Relaxed structures: Cs3SO4F

In Cs3SO4F, every F atom was replaced by H, Cl or Br. Each began in the structure of Cs3SO4F, and the atoms and the lattice relaxed within its symmetry.

Cs3SO4F (P-43m), relaxed in LDA (VASP):
{"group": "P-43m", "cell": {"a": 5.76}, "sites": [["Cs", "3c", 0, 0.5, 0.5], ["F", "1b", 0.5, 0.5, 0.5], ["O", "4e", 0.1489, 0.1489, 0.1489], ["S", "1a", 0, 0, 0]]}

Cs3SO4F (P-43m), relaxed in MS2 (VASP):
{"group": "P-43m", "cell": {"a": 5.942}, "sites": [["Cs", "3c", 0, 0.5, 0.5], ["F", "1b", 0.5, 0.5, 0.5], ["O", "4e", 0.1445, 0.1445, 0.1445], ["S", "1a", 0, 0, 0]]}

Cs3SO4F (P-43m), relaxed in vdW-DF2 (SIESTA):
{"group": "P-43m", "cell": {"a": 5.955}, "sites": [["Cs", "3c", 0, 0.5, 0.5], ["F", "1b", 0.5, 0.5, 0.5], ["O", "4e", 0.1496, 0.1496, 0.1496], ["S", "1a", 0, 0, 0]]}

Cs3SO4H (P-43m), relaxed in MS2 (VASP):
{"group": "P-43m", "cell": {"a": 5.989}, "sites": [["Cs", "3c", 0, 0.5, 0.5], ["H", "1b", 0.5, 0.5, 0.5], ["O", "4e", 0.1435, 0.1435, 0.1435], ["S", "1a", 0, 0, 0]]}

Cs3SO4H (P-43m), relaxed in vdW-DF2 (SIESTA):
{"group": "P-43m", "cell": {"a": 6.007}, "sites": [["Cs", "3c", 0, 0.5, 0.5], ["H", "1b", 0.5, 0.5, 0.5], ["O", "4e", 0.1485, 0.1485, 0.1485], ["S", "1a", 0, 0, 0]]}

Cs3SO4Cl (P-43m), unstable to distortion according to a learned potential, relaxed in MS2 (VASP):
{"group": "P-43m", "cell": {"a": 6.344}, "sites": [["Cl", "1b", 0.5, 0.5, 0.5], ["Cs", "3c", 0, 0.5, 0.5], ["O", "4e", 0.136, 0.136, 0.136], ["S", "1a", 0, 0, 0]]}

Cs3SO4Cl (P-43m), unstable to distortion according to a learned potential, relaxed in vdW-DF2 (SIESTA):
{"group": "P-43m", "cell": {"a": 6.297}, "sites": [["Cl", "1b", 0.5, 0.5, 0.5], ["Cs", "3c", 0, 0.5, 0.5], ["O", "4e", 0.1426, 0.1426, 0.1426], ["S", "1a", 0, 0, 0]]}

Cs3SO4Br (P-43m), unstable to distortion according to a learned potential, relaxed in LDA (VASP):
{"group": "P-43m", "cell": {"a": 6.3}, "sites": [["Br", "1b", 0.5, 0.5, 0.5], ["Cs", "3c", 0, 0.5, 0.5], ["O", "4e", 0.1371, 0.1371, 0.1371], ["S", "1a", 0, 0, 0]]}

Cs3SO4Br (P-43m), unstable to distortion according to a learned potential, relaxed in MS2 (VASP):
{"group": "P-43m", "cell": {"a": 6.532}, "sites": [["Br", "1b", 0.5, 0.5, 0.5], ["Cs", "3c", 0, 0.5, 0.5], ["O", "4e", 0.1323, 0.1323, 0.1323], ["S", "1a", 0, 0, 0]]}

Cs3SO4Br (P-43m), unstable to distortion according to a learned potential, relaxed in vdW-DF2 (SIESTA):
{"group": "P-43m", "cell": {"a": 6.456}, "sites": [["Br", "1b", 0.5, 0.5, 0.5], ["Cs", "3c", 0, 0.5, 0.5], ["O", "4e", 0.1394, 0.1394, 0.1394], ["S", "1a", 0, 0, 0]]}

Cs3SO4H (P-43m), held on the lattice of Cs3SO4F, relaxed in MS2 (VASP):
{"group": "P-43m", "cell": {"a": 5.942}, "sites": [["Cs", "3c", 0, 0.5, 0.5], ["H", "1b", 0.5, 0.5, 0.5], ["O", "4e", 0.1445, 0.1445, 0.1445], ["S", "1a", 0, 0, 0]]}

Cs3SO4H (P-43m), held on the lattice of Cs3SO4F, relaxed in vdW-DF2 (SIESTA):
{"group": "P-43m", "cell": {"a": 5.955}, "sites": [["Cs", "3c", 0, 0.5, 0.5], ["H", "1b", 0.5, 0.5, 0.5], ["O", "4e", 0.1496, 0.1496, 0.1496], ["S", "1a", 0, 0, 0]]}
